Relaxed crystal structures

Ti3V2Fe4Sn3 (P-3m1), relaxed in r2SCAN:
{"group": "P-3m1", "cell": {"a": 4.443, "c": 10.821}, "sites": [["Sn", "1a", 0, 0, 0], ["V", "2d", "1/3", "2/3", 0.0781], ["Ti", "2d", "2/3", "1/3", 0.1801], ["Fe", "2c", 0, 0, 0.2524], ["Sn", "2d", "1/3", "2/3", 0.3345], ["Fe", "2d", "2/3", "1/3", 0.4212], ["Ti", "1b", 0, 0, 0.5]]}
